Relaxed crystal structures

ZrFe5Si3 (P63/m), relaxed in r2SCAN:
{"group": "P6_3/m", "cell": {"a": 15.637, "c": 3.323}, "sites": [["Zr", "6h", 0.3961, 0.2958, 0.25], ["Fe", "6h", 0.6517, 0.4326, 0.25], ["Fe", "6h", 0.4626, 0.5348, 0.25], ["Fe", "6h", 0.2618, 0.4126, 0.25], ["Fe", "6h", 0.1323, 0.113, 0.25], ["Fe", "6h", 0.2737, 0.054, 0.25], ["Si", "6h", 0.5499, 0.3179, 0.75], ["Si", "6h", 0.3701, 0.4232, 0.75], ["Si", "6h", 0.2563, 0.147, 0.75]]}

Fe5AlSi4 (C2/m), relaxed in r2SCAN:
{"group": "C2/m", "cell": {"a": 11.637, "b": 3.876, "c": 4.756, "beta": 105.87}, "sites": [["Al", "2a", 0, 0, 0], ["Si", "4i", 0.1986, 0, 0.8009], ["Si", "4i", 0.4015, 0, 0.6085], ["Fe", "2c", 0, 0, 0.5], ["Fe", "4i", 0.2037, 0, 0.3067], ["Fe", "4i", 0.3962, 0, 0.1039]]}
